Relaxed point defects in CZr6Cl12 (R-3)

Each is one defect in a periodic cell, named by the atoms that it adds and removes. Nearby atoms may have rearranged, and its site needn't be the most stable one. Unless it was free, the lattice is the bulk crystal's, which may come from another functional.

One interstitial H atom (C3Cl36HZr18, charge +1), loosely relaxed in r2SCAN+rVV10:
58
Lattice="-6.4914 -3.7478 5.8665 6.4914 -3.7478 5.8665 0 14.9913 2.9333" pbc="T T T"
Cl -1.492 -1.48 2.898
Cl 1.989 -0.563 2.895
Cl -0.536 1.992 2.886
Cl 0.459 5.542 3.005
Zr 0.441 13.261 4.222
Zr 1.763 7.063 4.514
Zr -0.421 9.299 4.523
Zr -1.38 6.2 4.618
Cl -0.705 3.808 5.628
Cl -3.746 6.91 5.574
Cl 4.986 2.336 5.842
Cl -4.495 3.273 5.834
Cl 2.503 4.977 5.82
C -0.014 7.507 5.833
Cl 0.974 11.016 5.829
C 6.476 -3.726 5.869
Cl -2.967 -2.862 5.9
Cl 0.508 -2.06 5.917
Cl 3.92 -1.166 5.913
Cl -5.548 -0.222 5.861
Cl -2.03 0.502 5.868
Cl 1.507 1.393 5.883
Cl 3.523 8.414 5.854
Cl -2.52 10.051 5.879
H -1.697 5.905 6.548
Zr 0.31 5.688 7.122
Zr -1.819 7.88 7.129
Zr 1.313 8.794 7.107
Zr 4.732 -3.288 7.172
Zr -5.215 -2.48 7.171
Zr -0.472 1.699 7.43
Zr -1.304 -1.294 7.492
Zr 1.729 -0.507 7.501
Zr 5.199 10 7.503
Zr -4.774 10.787 7.499
Cl 1.937 6.907 8.648
Cl 0.879 3.52 8.683
Cl -3.949 8.643 8.745
Cl -0.53 9.454 8.667
Cl 2.547 -2.594 8.804
Cl -3.549 -0.918 8.77
C -0.022 -0.013 8.78
Cl 3.494 0.936 8.834
Cl -2.591 2.596 8.751
Cl -5.015 5.213 8.773
Cl 5.51 7.73 8.809
Cl 2.939 10.296 8.77
Cl -0.98 -3.5 8.861
Cl 4.522 4.314 8.859
Cl -1.334 6.226 8.999
Zr 0.444 -1.718 10.126
Zr -1.763 0.488 10.066
Zr 1.227 1.302 10.068
Zr -0.467 -5.732 10.435
Cl -0.581 2.049 11.667
Cl 0.494 5.528 11.759
Cl -2.039 8.08 11.789
Cl 1.463 8.96 11.753

One interstitial H atom (C3Cl36HZr18, charge -1), loosely relaxed in r2SCAN+rVV10:
58
Lattice="-6.4914 -3.7478 5.8665 6.4914 -3.7478 5.8665 0 14.9913 2.9333" pbc="T T T"
Cl -1.481 -1.359 2.917
Cl 1.928 -0.555 2.921
Cl -0.595 2.01 2.917
Cl 0.633 5.408 2.876
Zr 0.412 13.251 4.213
Zr -1.152 6.042 4.527
Zr 1.763 6.893 4.587
Zr -0.56 9.168 4.592
H -2.318 8.583 5.198
Cl 0.965 10.982 5.742
Cl 3.862 -1.165 5.844
Cl 5.005 2.243 5.824
Cl -4.464 3.116 5.82
Cl -3.425 6.341 5.846
C -0.054 7.429 5.83
Cl 0.458 -2.045 5.895
Cl -5.559 -0.23 5.851
Cl -2.015 0.566 5.93
Cl 1.496 1.428 5.9
Cl -0.952 3.871 5.922
Cl 2.722 4.885 5.932
Cl 3.501 8.439 5.857
Cl -3.027 -2.75 6.036
Cl -2.417 10.661 6.318
Zr -1.81 8.141 7.012
Zr 4.707 -3.261 7.127
Zr 0.508 5.704 7.071
Zr 1.232 8.763 7.101
Zr -5.285 -2.464 7.196
Zr -1.303 -1.257 7.531
Zr 1.712 -0.523 7.49
Zr -0.428 1.726 7.521
Zr 5.208 9.978 7.482
Zr -4.728 10.837 7.519
Cl -1.493 6.078 8.601
Cl 2.517 -2.649 8.744
Cl 4.664 4.084 8.699
Cl 1.994 6.941 8.711
Cl -3.977 8.664 8.749
Cl 2.944 10.338 8.722
Cl -1.015 -3.517 8.836
Cl -3.532 -0.907 8.829
C 0.011 -0.014 8.819
Cl 3.543 0.81 8.793
Cl 1.017 3.47 8.795
Cl -5.046 5.106 8.846
Cl 5.486 7.738 8.8
Cl -0.512 9.441 8.783
C 6.47 11.246 8.789
Cl -2.48 2.612 8.866
Zr 0.448 -1.771 10.096
Zr -1.705 0.478 10.136
Zr 1.333 1.221 10.103
Zr -0.491 -5.745 10.44
Cl -0.441 2.014 11.708
Cl -2 8.051 11.736
Cl 0.582 5.536 11.759
Cl 1.446 9.015 11.775

One interstitial H atom (C3Cl36HZr18, atomic moments summing to 0.7 μB), loosely relaxed in r2SCAN+rVV10:
58
Lattice="-6.4914 -3.7478 5.8665 6.4914 -3.7478 5.8665 0 14.9913 2.9333" pbc="T T T"
Cl -1.466 -1.376 2.907
Cl 1.958 -0.559 2.913
Cl -0.573 2.013 2.908
Cl 0.585 5.418 2.962
Zr 0.437 13.257 4.213
Zr -1.246 6.103 4.531
Zr 1.762 6.964 4.579
Zr -0.633 9.226 4.607
H -2.338 8.487 5.215
Cl 5.003 2.258 5.822
Cl -4.488 3.124 5.831
C -0.044 7.456 5.829
Cl 0.961 10.95 5.777
Cl 0.475 -2.04 5.89
Cl 3.888 -1.164 5.852
Cl -5.55 -0.231 5.85
Cl -2.012 0.567 5.913
Cl 1.493 1.44 5.899
Cl -0.917 3.923 5.895
Cl 2.643 4.897 5.886
Cl -3.471 6.321 5.904
Cl 3.521 8.422 5.852
Cl -3.006 -2.772 5.997
Cl -2.322 10.602 6.287
Zr -1.823 8.069 7.046
Zr 4.726 -3.262 7.132
Zr 0.493 5.718 7.135
Zr 1.291 8.735 7.129
Zr -5.255 -2.466 7.194
Zr -1.303 -1.262 7.509
Zr 1.72 -0.512 7.482
Zr -0.438 1.723 7.511
Zr 5.235 9.986 7.475
Zr -4.724 10.824 7.516
Cl -1.511 6.059 8.635
Cl 2.531 -2.633 8.743
Cl 4.635 4.135 8.692
Cl 2.012 6.928 8.743
Cl 2.963 10.326 8.713
Cl -1 -3.521 8.823
Cl -3.537 -0.905 8.806
C 0.006 -0.024 8.802
Cl 3.541 0.835 8.812
Cl -2.526 2.601 8.838
Cl 1.001 3.487 8.786
Cl 5.503 7.736 8.804
Cl -3.947 8.66 8.751
Cl -0.493 9.422 8.753
Cl -5.12 5.133 8.857
Zr 0.447 -1.772 10.092
Zr -1.717 0.47 10.111
Zr 1.305 1.22 10.1
Zr -0.472 -5.743 10.427
C -0.004 -7.481 11.725
Cl -0.481 2.011 11.696
Cl -1.984 8.048 11.728
Cl 0.599 5.522 11.754
Cl 1.479 9.002 11.773
